Relaxed structures from a DFT study of an ordered monolayer of the sulfonic acid C18H38O3S (R-SO3H → RSO3* + ½ H2, R = octadecyl) on bare Mo(110)

They can include metastable forms, forms that only their symmetry keeps from distorting, and reference structures, such as a clean host or a free molecule. Many lattices were held, and may come from another functional. Learned potentials proposed many of the starting structures, and made any amorphous part.

A slab (18 C, 37 H, 12 Mo, 3 O and 1 S atoms), relaxed in rev-vdW-DF2 with the first 6 atoms held:
71
Lattice="0.9076 5.1342 0 -3.6304 2.5671 0 0 0 54" pbc="T T F"
Mo -1.815 1.284 1
Mo -2.723 3.851 1
Mo 0 3.851 1
Mo 0 0 3.223
Mo -0.908 2.567 3.223
Mo -1.815 5.134 3.223
Mo -2.723 3.852 5.441
Mo 0 3.851 5.442
Mo -1.816 1.286 5.456
Mo -0.013 0.012 7.6
Mo -0.908 2.558 7.625
Mo -1.805 5.139 7.618
O -1.647 5.379 9.817
O -1.095 2.324 9.851
O -2.635 7.624 9.86
S -1.466 6.799 10.227
C -1.42 6.715 12.008
H -2.681 4.975 12.07
H -1.367 1.088 12.234
H -2.274 2.624 12.363
H 0.088 3.914 12.378
C -2.6 5.944 12.593
C -2.42 5.728 14.097
H 0.003 1.37 14.206
H -1.45 5.223 14.274
H -0.876 2.85 14.604
H -2.344 6.706 14.612
C 0.097 2.336 14.74
C 0.335 2.069 16.226
H 0.036 5.41 16.338
H -2.321 4.124 16.35
H -1.736 1.752 16.777
H 0.435 3.034 16.762
C -0.762 1.234 16.884
C -0.499 0.944 18.362
H -3.157 2.99 18.466
H -0.81 4.292 18.464
H -0.385 1.9 18.911
H -1.658 5.768 18.931
C -0.688 5.242 19.022
C -0.416 4.93 20.493
H -1.64 3.146 20.578
H 0.554 4.403 20.585
C -1.513 4.089 21.147
H -2.483 4.619 21.063
H -0.295 5.877 21.055
C -1.24 3.76 22.614
H -2.464 1.975 22.686
H -0.27 3.231 22.698
H -3.306 3.445 23.183
H -1.116 4.702 23.185
C -2.337 2.914 23.261
C -2.059 2.577 24.725
H -1.088 2.049 24.803
H -2.372 5.923 24.802
H -1.933 3.516 25.3
H 0.416 4.824 25.303
C -2.243 6.862 25.376
C -1.955 6.529 26.84
H -3.172 4.739 26.947
H -0.985 5.998 26.91
H -2.727 2.336 27.408
H -0.384 3.645 27.433
C -3.042 5.686 27.508
H -1.775 4.843 29.042
C -2.745 5.37 28.975
H -0.353 1.009 29.113
H -2.611 6.316 29.532
C -0.204 1.965 29.644
H -1.172 2.493 29.64
H 0.046 1.733 30.691

A slab (18 C, 37 H, 12 Mo, 3 O and 1 S atoms), relaxed in rev-vdW-DF2 with the first 6 atoms held:
71
Lattice="0.9076 5.1342 0 -3.6304 2.5671 0 0 0 54" pbc="T T F"
Mo -1.815 1.284 1
Mo -2.723 3.851 1
Mo 0 3.851 1
Mo 0 0 3.223
Mo -0.908 2.567 3.223
Mo -1.815 5.134 3.223
Mo -2.713 3.861 5.44
Mo -0.919 6.406 5.446
Mo -0.002 3.848 5.472
Mo -2.711 7.675 7.547
Mo -0.924 2.586 7.561
Mo -1.819 5.125 7.735
O -0.234 5.062 9.531
O 0.213 2.63 9.583
S 0.164 3.899 10.421
H -2.052 3.468 11.05
O -2.233 6.703 11.134
C -1.141 3.719 11.613
H -1.245 4.733 12.034
H -0.735 1.679 12.181
C -0.796 2.669 12.667
H 0.198 2.886 13.098
H -2.84 2.483 13.34
C -1.842 2.634 13.785
H -1.87 3.617 14.295
H -0.566 5.697 14.283
C -1.571 1.533 14.81
H -0.59 1.708 15.295
H -2.724 6.353 15.384
C -1.752 6.552 15.877
H -2.779 2.393 16.389
H -1.346 4.491 16.403
C -1.478 5.464 16.916
H -0.512 5.67 17.417
H 0.085 2.563 17.464
C -2.58 5.335 17.968
H -2.178 3.273 18.492
H -2.712 6.307 18.482
C -2.311 4.245 19.006
H -0.75 1.348 19.548
H -1.346 4.449 19.512
C 0.214 1.55 20.055
H 0.082 2.522 20.569
H -2.114 7.187 20.58
C -3.155 3.025 21.093
H -2.192 3.227 21.603
H -0.689 5.263 21.626
C 0.273 5.467 22.136
H -0.77 1.308 22.646
H -2.964 5.973 22.672
C 0.532 4.381 23.181
H -1.541 4.054 23.715
H -2.136 7.153 23.691
C -0.579 4.261 24.224
H -0.713 5.237 24.73
H -0.186 2.201 24.768
C -0.319 3.178 25.272
H -2.388 2.843 25.808
H -2.986 5.952 25.779
C -1.429 3.062 26.317
H -1.571 4.043 26.811
H -1.005 1.015 26.882
C -1.163 1.993 27.378
H -0.213 2.22 27.9
H -2.327 6.774 27.879
C -2.288 1.864 28.405
H -2.444 2.841 28.897
H -0.982 4.935 29.004
C -1.116 5.929 29.465
H -1.108 1.019 30.036
H -1.95 5.857 30.182

A slab (18 C, 37 H, 12 Mo, 3 O and 1 S atoms), relaxed in rev-vdW-DF2 with the first 6 atoms held:
71
Lattice="0.9076 5.1342 0 -3.6304 2.5671 0 0 0 54" pbc="T T F"
Mo -1.815 1.284 1
Mo -2.723 3.851 1
Mo 0 3.851 1
Mo 0 0 3.223
Mo -0.908 2.567 3.223
Mo -1.815 5.134 3.223
Mo -1.814 1.284 5.443
Mo -2.724 3.849 5.44
Mo -0.002 3.851 5.458
Mo -0.899 2.569 7.625
Mo -1.832 5.144 7.603
Mo -2.723 7.687 7.622
O -0.747 2.815 9.849
O 0.729 4.883 9.822
O -1.717 5.067 9.865
S -0.549 4.239 10.232
C -0.456 4.213 12.014
H -0.14 0.845 12.089
H 0.328 3.47 12.236
H -1.422 3.813 12.366
H -0.939 6.291 12.399
C -0.12 5.578 12.61
C 0.144 5.472 14.114
H -3.103 4.636 14.225
H -2.689 7.29 14.287
H -1.159 2.407 14.63
H -0.754 5.075 14.628
C -0.352 1.659 14.761
C -0.014 1.519 16.245
H -2.353 5.819 16.348
H -2.839 3.334 16.364
H -0.889 1.105 16.785
H -0.396 3.575 16.809
C 0.417 2.828 16.904
C -2.832 5.238 18.375
H -2.454 1.843 18.466
H -2.018 4.492 18.465
H -0.058 2.246 18.935
H 0.418 4.722 18.956
C -2.394 6.546 19.034
C -1.991 6.385 20.499
H -1.615 2.992 20.589
H -1.172 5.643 20.576
H -3.281 3.3 21.082
H -2.838 5.952 21.068
C -2.461 2.559 21.158
C -2.056 2.396 22.623
H -1.237 1.654 22.698
H -0.773 4.139 22.71
H -2.438 4.445 23.212
H -1.995 7.098 23.192
C -1.617 3.704 23.282
C -1.206 3.537 24.745
H -0.386 2.796 24.813
H 0.074 5.281 24.839
H -2.05 3.099 25.315
H -1.59 5.581 25.346
C -0.768 4.841 25.41
H 0.468 3.925 26.933
C -0.354 4.665 26.871
H 0.02 1.274 26.978
H -1.195 4.222 27.439
C -0.824 0.832 27.544
H -1.645 1.573 27.481
C -0.411 0.654 29.007
H -3.221 2.482 29.065
H -2.759 4.983 29.131
H -0.345 5.347 29.573
C 0.023 1.961 29.668
H -0.797 2.699 29.667
H -3.299 4.372 30.714

A slab (36 C, 74 H, 28 Mo, 6 O and 2 S atoms), relaxed in rev-vdW-DF2 with the first 14 atoms held:
146
Lattice="-9.076 2.5671 0 -0.9076 -5.1342 0 0 0 54" pbc="T T F"
Mo -2.723 -3.851 1
Mo -9.076 -1.284 1
Mo -6.353 -1.284 1
Mo -3.63 -1.284 1
Mo -0.908 -1.284 1
Mo -7.261 1.283 1
Mo -4.538 1.284 1
Mo -7.261 -2.567 3.223
Mo -4.538 -2.567 3.223
Mo -1.815 -2.567 3.223
Mo -8.168 0 3.223
Mo -5.446 0 3.223
Mo -2.723 0 3.223
Mo 0 0 3.223
Mo -7.274 1.297 5.441
Mo -4.538 1.276 5.446
Mo -2.72 -3.852 5.456
Mo -9.077 -1.279 5.476
Mo -6.349 -1.281 5.459
Mo -3.615 -1.3 5.456
Mo -0.908 -1.283 5.464
Mo -5.465 0.001 7.536
Mo -0.906 -5.124 7.639
Mo -7.212 -2.62 7.616
Mo -1.805 -2.558 7.646
Mo -4.525 -2.539 7.643
Mo -8.181 -0.017 7.635
Mo -2.739 0.019 7.614
O -8.27 -0.341 9.842
O -2.985 -0.111 9.813
O -7.306 -2.614 9.861
O -9.768 -2.365 9.873
O -4.433 -2.146 9.901
O -1.973 -2.367 9.96
S -8.46 -1.764 10.246
S -3.14 -1.517 10.288
H -6.819 -0.301 11.835
H -1.728 0.24 11.899
C -8.462 -1.688 12.021
C -3.214 -1.314 12.069
H -4.155 -0.759 12.22
H -9.344 -1.069 12.254
H -8.642 -2.712 12.386
H -3.33 -2.322 12.502
H -6.384 -1.829 12.62
C -7.175 -1.06 12.556
C -2.017 -0.537 12.63
H -1.145 -1.211 12.723
H -5.794 1.02 13.649
H -1.715 -3.503 13.805
H -8.238 0.336 13.801
H -3.202 0.803 13.842
C -7.408 -0.391 13.908
C -2.341 0.12 13.98
C -6.18 0.341 14.437
C -2.074 -4.224 14.564
H -5.367 -0.383 14.641
H -7.752 -1.132 14.654
H -2.674 -0.643 14.71
H -1.223 -4.908 14.753
H -5.771 -2.575 15.444
H -7.296 1.864 15.481
H -3.238 -2.752 15.639
H -0.816 -2.004 15.616
C -6.479 1.146 15.697
C -2.406 -3.454 15.844
C -6.181 -3.23 16.239
C -1.214 -2.673 16.404
H -6.874 0.473 16.483
H -4.466 1.188 16.486
H -2.785 -4.153 16.615
H -9.468 -0.811 16.64
H -7.317 -1.673 17.217
H -4.886 -0.984 17.227
H -2.353 -1.13 17.404
H -9.001 2.145 17.401
C -6.511 -2.39 17.469
C -1.541 -1.842 17.646
C -5.31 -1.629 18.022
C -0.339 -1.072 18.197
H -6.928 -3.042 18.26
H -4.509 -2.348 18.284
H -1.947 -2.502 18.437
H -8.606 0.781 18.45
H -6.448 -0.061 18.981
H -4.016 0.623 19.005
H -2.378 -4.639 19.17
H -9.025 -1.379 19.184
C -5.646 -0.779 19.243
C -0.666 -0.222 19.425
C -4.446 -0.019 19.8
C -9.447 -2.024 19.979
H -6.072 -1.425 20.035
H -3.648 -0.739 20.068
H -8.643 -2.741 20.241
H -1.085 -0.87 20.221
H -4.062 -2.894 20.789
H -5.586 1.553 20.751
H -1.508 -3.02 20.938
H -8.159 0.245 20.968
C -4.785 0.835 21.018
C -0.705 -3.736 21.202
C -4.495 -3.539 21.581
C -8.583 -0.401 21.76
H -5.215 0.191 21.81
H -3.697 -4.258 21.851
H -1.129 -4.38 21.997
H -7.779 -1.116 22.025
H -5.641 -1.969 22.53
H -3.214 -1.274 22.594
H -0.652 -1.401 22.719
C -4.842 -2.688 22.8
H -7.308 1.874 22.764
C -8.924 0.451 22.983
C -3.65 -1.927 23.376
C -7.73 1.218 23.549
H -5.276 -3.335 23.585
H -2.852 -2.645 23.647
H -9.35 -0.198 23.774
H -6.924 0.502 23.806
H -4.812 -0.37 24.325
H -2.394 0.339 24.429
H -9.787 -2.365 24.526
H -7.379 -1.638 24.593
C -4.014 -1.088 24.6
C -8.075 2.052 24.782
C -2.834 -0.326 25.199
C -7.79 -2.323 25.36
H -4.455 -1.744 25.373
H -2.033 -1.041 25.47
H -6.977 -3.04 25.589
H -8.5 1.392 25.563
H -4.918 -3.92 26.153
H -2.473 -3.21 26.276
H -8.934 -0.809 26.394
C -3.21 0.501 26.429
H -6.499 -0.085 26.478
C -8.128 -1.531 26.624
C -2.934 -3.875 27.025
C -6.924 -0.793 27.208
H -3.65 -0.166 27.194
H -2.153 -4.571 27.372
H -8.545 -2.221 27.381
H -6.125 -1.5 27.486
H -3.235 -3.255 27.884
H -7.194 -0.223 28.111

A slab (36 C, 74 H, 28 Mo, 6 O and 2 S atoms), relaxed in rev-vdW-DF2 with the first 14 atoms held:
146
Lattice="-9.076 2.5671 0 -0.9076 -5.1342 0 0 0 54" pbc="T T F"
Mo -2.723 -3.851 1
Mo -9.076 -1.284 1
Mo -6.353 -1.284 1
Mo -3.63 -1.284 1
Mo -0.908 -1.284 1
Mo -7.261 1.283 1
Mo -4.538 1.284 1
Mo -7.261 -2.567 3.223
Mo -4.538 -2.567 3.223
Mo -1.815 -2.567 3.223
Mo -8.168 0 3.223
Mo -5.446 0 3.223
Mo -2.723 0 3.223
Mo 0 0 3.223
Mo -5.442 -3.845 5.446
Mo -3.635 -1.288 5.448
Mo -2.705 -3.867 5.462
Mo -9.075 -1.284 5.469
Mo -6.372 -1.266 5.455
Mo -0.909 -1.292 5.462
Mo -7.264 1.288 5.456
Mo -4.536 -2.563 7.527
Mo -7.232 -2.551 7.635
Mo -1.845 -2.576 7.646
Mo -5.443 -0.001 7.61
Mo -2.73 0.011 7.618
Mo -9.041 2.538 7.639
Mo -8.205 0.016 7.655
O -5.542 -0.199 9.803
O -0.162 0.026 9.84
O -2.636 0.251 9.818
O -6.889 -2.307 9.888
O -8.015 -0.105 9.941
O -2.09 -2.863 10.005
S -2.245 -4.314 10.282
S -6.788 -0.869 10.273
H -4.656 -1.799 11.762
C -2.322 -4.605 12.049
H -9.297 -2.424 12.023
C -6.602 -0.873 12.054
H -1.852 -0.483 12.094
H -7.275 -1.665 12.412
H -4.592 -0.169 12.422
H -6.984 0.1 12.406
H -3.052 -3.891 12.462
C -5.149 -1.12 12.481
C -0.959 -4.574 12.731
H -0.654 -3.532 12.94
H -2.943 -2.093 13.7
H -5.465 -2.758 13.847
H -0.372 -1.308 13.752
C -5.072 -1.723 13.887
H -6.996 1.89 13.868
C -9.112 2.283 14.008
C -3.658 -1.742 14.47
C -8.632 -2.928 14.64
H -5.742 -1.176 14.58
H -3.346 -0.707 14.715
H -0.767 0.102 14.744
H -8.31 -1.917 14.959
H -3.808 -3.668 15.431
H -7.934 0.232 15.488
H -1.389 -2.873 15.574
H -5.5 0.917 15.623
C -3.536 -2.63 15.71
C -7.629 1.244 15.821
C -2.146 -2.632 16.346
C -6.225 1.178 16.419
H -4.286 -2.32 16.464
H -8.355 1.534 16.604
H -1.9 -1.611 16.698
H -6.838 -2.948 16.771
H -2.276 -4.635 17.147
H -6.37 -0.829 17.206
H -8.95 -1.314 17.362
H -3.955 -0.101 17.374
C -2.018 -3.619 17.507
C -6.093 0.181 17.567
C -9.703 -1.084 18.14
C -4.69 0.137 18.168
H -2.771 -3.378 18.282
H -6.826 0.428 18.359
H -9.447 -0.074 18.516
H -4.418 1.146 18.535
H -4.81 -1.88 18.937
H -8.935 2.031 18.905
H -7.436 -2.373 19.123
H -2.408 -1.124 19.148
C -9.578 -2.094 19.281
C -4.552 -0.869 19.309
C -8.184 -2.142 19.906
C -3.158 -0.9 19.931
H -1.249 -4.429 20.064
H -5.299 -0.639 20.093
H -7.919 -1.135 20.286
H -2.904 0.11 20.309
H -3.28 -2.922 20.688
H -7.416 0.97 20.664
H -5.916 -3.431 20.884
H -0.882 -2.164 20.921
C -7.151 1.978 21.043
C -3.027 -1.912 21.068
C -6.665 -3.204 21.668
C -1.637 -1.945 21.7
H -3.781 -1.689 21.847
H -7.899 2.208 21.826
H -6.402 -2.198 22.051
H -1.387 -0.936 22.084
H -1.766 -3.969 22.45
H -5.891 -0.094 22.421
H -8.443 -0.656 22.693
H -3.487 0.641 22.651
C -1.512 -2.961 22.834
C -5.631 0.913 22.802
C -4.239 0.87 23.432
C -9.2 -0.432 23.47
H -2.268 -2.739 23.611
H -6.381 1.14 23.584
H -4.887 -3.255 23.81
H -8.947 0.576 23.853
H -9.33 -2.456 24.221
H -4.37 -1.15 24.194
H -1.972 -0.415 24.442
H -6.935 -1.711 24.484
C -9.081 -1.447 24.606
C -4.117 -0.14 24.572
C -2.73 -0.174 25.213
C -7.698 -1.481 25.254
H -4.873 0.088 25.347
H -0.766 -3.792 25.378
H -3.38 -4.296 25.581
H -7.447 -0.47 25.632
H -2.874 -2.18 26
H -6.929 1.639 26.022
H -5.422 -2.755 26.298
H -0.454 -1.449 26.261
C -7.585 -2.486 26.4
C -2.616 -1.169 26.368
C -6.198 -2.51 27.04
C -1.227 -1.194 27.003
H -3.373 -0.924 27.134
H -8.346 -2.251 27.166
H -0.967 -0.207 27.423
H -5.944 -1.526 27.468
H -1.166 -1.93 27.82
H -6.136 -3.253 27.851

A slab (36 C, 74 H, 28 Mo, 6 O and 2 S atoms), relaxed in rev-vdW-DF2 with the first 14 atoms held:
146
Lattice="4.538 10.2683 0 -3.6304 2.5671 0 0 0 54" pbc="T T F"
Mo -1.815 1.284 1
Mo -2.723 3.851 1
Mo 0 3.851 1
Mo -0.908 6.418 1
Mo 1.815 6.418 1
Mo 0.908 8.985 1
Mo 3.63 8.985 1
Mo 0 0 3.223
Mo -0.908 2.567 3.223
Mo -1.815 5.134 3.223
Mo 0.908 5.134 3.223
Mo 0 7.701 3.223
Mo 2.723 7.701 3.223
Mo 1.815 10.268 3.223
Mo -2.72 3.848 5.413
Mo 1.814 6.421 5.449
Mo -1.81 1.289 5.47
Mo -0.007 3.843 5.461
Mo -0.907 6.424 5.467
Mo 0.907 8.985 5.459
Mo 3.629 8.984 5.471
Mo -0.906 2.565 7.536
Mo 0.889 5.153 7.596
Mo 2.74 7.715 7.648
Mo 1.8 10.281 7.617
Mo -3.611 2.585 7.67
Mo -1.822 5.111 7.657
Mo -0.01 7.686 7.654
O 0.939 5.078 9.79
O -1.715 5.393 9.854
O 2.893 7.97 9.865
O 4.35 10.052 9.886
O 1.906 10.214 9.862
O -0.253 7.458 9.957
S -1.556 6.82 10.259
S 3.069 9.394 10.262
H -0.282 3.987 11.745
C 1.85 4.204 12.031
C 3.073 9.378 12.048
H 0.56 2.472 12.067
H 0.935 9.104 12.125
H 1.857 7.617 12.298
H 3.124 10.44 12.342
H 0.384 11.453 12.345
C 0.513 3.535 12.366
H 1.886 5.256 12.361
H -0.914 6.237 12.456
C 1.836 8.679 12.604
H -1.983 3.463 13.541
C 0.152 3.657 13.847
H -1.165 1.941 13.912
H 0.125 4.728 14.136
H -0.411 8.572 14.129
C 1.73 8.799 14.126
C -1.197 3.016 14.181
H 0.47 7.061 14.37
H 1.729 9.869 14.414
H 0.943 3.199 14.471
H 2.621 8.354 14.61
C 0.461 8.133 14.652
H -0.096 0.427 15.376
C -1.584 3.161 15.653
H 1.614 11.73 15.739
H -1.599 4.236 15.923
C -2.936 2.538 16.004
H 1.725 5.49 16.012
C 0.24 8.252 16.158
H -0.797 2.706 16.286
H -1.063 6.534 16.308
H 0.239 9.321 16.447
C -1.075 7.606 16.591
H 1.086 7.789 16.703
H 2.719 10.243 17.231
C -3.303 2.691 17.48
H 3.514 8.704 17.58
H 0.325 1.199 17.747
C 3.514 9.78 17.848
H 0.104 4.996 17.851
H -2.51 2.232 18.103
C 2.248 5.161 18.081
H 0.915 3.461 18.176
H 2.247 6.231 18.37
C 0.907 4.533 18.458
H -0.571 7.258 18.67
H 1.016 9.797 19.093
C 3.164 9.93 19.328
H 1.802 8.251 19.422
H 3.168 11.005 19.599
H -1.584 4.521 19.679
C 1.811 9.324 19.701
C 0.56 4.664 19.939
H 3.959 9.464 19.943
H -0.795 2.979 20.025
H 0.565 5.735 20.223
C -0.793 4.053 20.298
H 1.353 4.189 20.548
H 2.951 6.755 20.947
C 1.468 9.462 21.184
H 0.111 7.779 21.281
H 0.334 1.498 21.517
H 1.473 10.535 21.462
C 0.117 8.852 21.557
C -1.151 4.201 21.776
H 2.266 8.992 21.792
H -2.513 2.523 21.876
H -1.142 5.275 22.048
C -2.507 3.6 22.139
H -0.363 3.731 22.394
H 1.257 6.269 22.81
C -0.225 8.995 23.04
H 2.059 4.735 23.16
H -0.226 10.069 23.313
H -1.379 1.046 23.373
C 2.058 5.812 23.422
C -2.862 3.762 23.616
H 0.576 8.533 23.649
H 3.953 9.78 23.739
H 0.773 2.272 23.875
C -0.583 0.59 23.994
H -2.068 3.303 24.237
H -0.425 5.78 24.696
C 1.723 5.973 24.905
H 0.405 4.264 25.059
H 1.71 7.051 25.161
H 1.463 10.84 25.244
C 0.389 5.344 25.307
C -0.929 0.762 25.472
H -1.095 8.098 25.513
H 2.288 9.325 25.618
H -0.943 1.842 25.72
C 2.271 10.405 25.864
H -0.124 0.323 26.091
H -2.099 5.248 26.591
C 0.058 5.516 26.791
H -1.222 3.764 27.024
H 0.019 6.595 27.029
H 3.401 7.734 27.123
C -1.261 4.854 27.19
C 1.925 10.579 27.343
H 0.883 5.101 27.4
H 0.655 8.82 27.552
H 1.879 11.659 27.581
C 0.606 9.908 27.726
H 2.745 10.168 27.96
H -1.497 5.022 28.252
H 0.359 10.066 28.787

A slab (18 C, 37 H, 16 Mo, 3 O and 1 S atoms), relaxed in rev-vdW-DF2 with the first 8 atoms held:
75
Lattice="-5.4456 0 0 -0.9076 -5.1342 0 0 0 54" pbc="T T F"
Mo -5.446 -3.851 1
Mo -2.723 -3.851 1
Mo -3.63 -1.284 1
Mo -0.908 -1.284 1
Mo -4.538 -2.567 3.223
Mo -1.815 -2.567 3.223
Mo -2.723 0 3.223
Mo 0 0 3.223
Mo -0.919 -1.269 5.45
Mo -5.441 -3.855 5.471
Mo -2.708 -3.863 5.467
Mo -3.638 -1.29 5.453
Mo -4.562 -2.552 7.547
Mo -1.833 -2.562 7.627
Mo -3.618 -5.112 7.652
Mo -5.392 -0.044 7.659
O -1.972 -2.78 9.824
O -3.488 -4.778 9.87
O -1.03 -5.057 9.977
S -2.185 -4.185 10.286
H -3.387 -2.152 11.664
C -2.326 -3.989 12.058
H -4.423 -3.479 12.207
H -1.341 -3.615 12.384
C -3.446 -2.993 12.379
H -2.489 -4.992 12.485
H -4.24 -0.549 13.24
C -3.356 -2.435 13.8
H -5.393 -1.7 13.923
H -2.334 -2.04 13.969
C -4.362 -1.308 14.038
H -3.498 -3.238 14.549
H -5.96 -3.873 14.819
C -4.214 -0.644 15.406
H -1.687 -4.985 15.535
H -3.175 -0.274 15.518
C -6.09 -4.618 15.628
H -4.35 -1.398 16.205
H -1.321 -2.033 16.39
C -5.91 -3.931 16.98
H -4.868 -3.561 17.064
H -2.473 -3.141 17.142
C -1.43 -2.771 17.209
H -6.028 -4.674 17.792
H -2.099 -0.179 17.96
C -1.229 -2.07 18.552
H -5.633 -1.696 18.615
H -3.238 -1.287 18.73
C -2.196 -0.912 18.785
H -1.331 -2.806 19.372
H -3.77 -3.448 19.533
C -1.984 -0.204 20.122
H -1.851 -4.961 20.176
H -4.902 -4.558 20.311
C -3.861 -4.181 20.359
H -2.079 -0.937 20.946
H -4.527 -1.583 21.115
C -3.642 -3.472 21.695
H -2.601 -3.093 21.74
H -5.653 -2.698 21.894
C -4.612 -2.318 21.939
H -3.728 -4.206 22.519
H -6.188 -4.853 22.718
C -4.39 -1.612 23.276
H -3.352 -1.227 23.318
H -0.959 -0.848 23.481
C -5.366 -0.465 23.532
H -4.469 -2.349 24.098
H -1.54 -3.01 24.336
C -6.058 -4.909 24.879
H -5.022 -4.524 24.925
H -2.636 -4.146 25.149
C -1.6 -3.771 25.131
H -5.231 -0.526 25.687
H -1.409 -3.268 26.092

A slab (18 C, 37 H, 16 Mo, 3 O and 1 S atoms), relaxed in rev-vdW-DF2 with the first 8 atoms held:
75
Lattice="5.4456 0 0 -1.8152 5.1342 0 0 0 54" pbc="T T F"
Mo 0.908 1.284 1
Mo 3.63 1.284 1
Mo 0 3.851 1
Mo 2.723 3.851 1
Mo 0 0 3.223
Mo 2.723 0 3.223
Mo -0.908 2.567 3.223
Mo 1.815 2.567 3.223
Mo 0.894 1.293 5.417
Mo 3.629 1.283 5.48
Mo 2.739 3.84 5.464
Mo 0.004 3.853 5.478
Mo 2.688 0.027 7.531
Mo -0.843 2.519 7.649
Mo 1.818 2.584 7.658
Mo 3.624 5.126 7.661
O 1.967 2.869 9.846
O 3.455 4.887 9.872
O 4.426 2.614 9.956
S 3.263 3.467 10.285
H 1.275 4.671 11.63
C 3.075 3.541 12.059
H 2.746 2.53 12.348
C 2.038 4.612 12.428
H 4.35 0.464 12.452
H 4.07 3.733 12.49
H 1.499 0.502 13.292
H 0.793 3.353 13.661
C 1.335 4.315 13.753
C 2.168 0.285 14.149
H 2.728 1.221 14.339
H 2.076 4.171 14.563
H -0.32 1.271 14.903
H -1.053 4.143 15.188
C -0.492 5.079 15.377
C 0.345 1.056 15.763
H 0.908 1.992 15.948
H 0.174 4.861 16.235
H 3.302 2.059 16.519
H 2.561 4.924 16.806
C 4.941 0.725 16.99
C 3.968 1.839 17.377
H -0.911 2.773 17.563
H 0.162 0.508 17.848
H 1.478 2.842 18.137
H 2.553 0.574 18.419
C 3.119 1.508 18.604
C 2.147 2.623 18.994
H 2.713 3.556 19.179
H 3.786 1.289 19.462
H -0.343 3.623 19.763
H 0.736 1.355 20.039
C 1.301 2.29 20.223
C 0.328 3.402 20.617
H 0.893 4.336 20.805
H 1.971 2.071 21.079
H 3.284 4.397 21.408
H 4.366 2.129 21.661
C -0.513 3.062 21.848
C 3.961 4.171 22.256
H -0.919 5.105 22.445
H 0.161 2.837 22.699
H 3.291 0.02 23.064
H 2.566 2.888 23.301
C 3.129 3.823 23.491
C 2.156 4.925 23.909
H 4.533 0.725 24.104
H 3.808 3.596 24.336
H 1.484 0.792 24.72
H 0.767 3.635 24.949
C 1.326 4.57 25.143
C 2.17 0.545 25.548
H 2.71 1.468 25.813
H 2.006 4.345 25.986
H 1.556 0.254 26.416

A slab (18 C, 37 H, 16 Mo, 3 O and 1 S atoms), relaxed in rev-vdW-DF2 with the first 8 atoms held:
75
Lattice="-5.4456 0 0 -0.9076 -5.1342 0 0 0 54" pbc="T T F"
Mo -5.446 -3.851 1
Mo -2.723 -3.851 1
Mo -3.63 -1.284 1
Mo -0.908 -1.284 1
Mo -4.538 -2.567 3.223
Mo -1.815 -2.567 3.223
Mo -2.723 0 3.223
Mo 0 0 3.223
Mo -5.441 -3.855 5.469
Mo -2.707 -3.86 5.469
Mo -3.638 -1.29 5.453
Mo -0.92 -1.272 5.453
Mo -4.562 -2.554 7.548
Mo -3.62 -5.113 7.641
Mo -1.833 -2.565 7.639
Mo -5.4 -0.043 7.654
O -3.506 -4.771 9.827
O -1.05 -5.096 9.932
O -1.976 -2.802 9.908
S -2.196 -4.225 10.288
H -2.675 -0.843 11.807
C -2.359 -4.221 12.071
H -3.006 -3.349 12.262
H -1.357 -4.003 12.476
C -2.084 -0.376 12.613
H -1.297 -1.098 12.89
H -4.368 -1.709 13.353
H -4.623 -4.423 13.511
C -3.011 -0.094 13.8
C -3.818 -1.317 14.233
H -3.132 -2.125 14.553
H -3.343 -4.835 14.66
H -0.737 -2.633 14.9
H -0.051 -0.209 15.032
C -4.814 -1.02 15.354
C -5.635 -2.237 15.779
H -4.952 -3.048 16.097
H -4.269 -0.621 16.233
H -2.546 -3.559 16.455
H -1.868 -1.131 16.585
C -1.182 -1.94 16.902
C -1.998 -3.16 17.332
H -1.312 -3.968 17.65
H -0.634 -1.542 17.779
H -4.368 -4.47 17.999
H -3.672 -2.05 18.14
C -2.991 -2.864 18.455
C -3.815 -4.081 18.878
H -3.134 -4.896 19.189
H -2.442 -2.473 19.334
H -5.293 -0.237 19.553
H -5.477 -2.961 19.698
C -4.802 -3.783 20.006
C -5.633 -4.994 20.428
H -4.05 -0.685 20.726
H -4.245 -3.401 20.885
H -1.683 -1.119 21.127
H -1.826 -3.861 21.275
C -1.158 -4.693 21.57
C -1.094 -0.761 21.994
H -0.427 -1.6 22.271
H -6.031 -4.324 22.443
H -3.506 -1.981 22.703
H -3.598 -4.737 22.882
C -2.039 -0.455 23.156
C -2.908 -1.642 23.573
H -2.262 -2.497 23.847
H -1.447 -0.114 24.028
H -5.332 -2.863 24.301
H -4.492 -0.468 24.46
C -3.849 -1.324 24.737
C -4.718 -2.511 25.148
H -4.101 -3.361 25.482
H -3.249 -0.986 25.603
H -5.403 -2.249 25.97
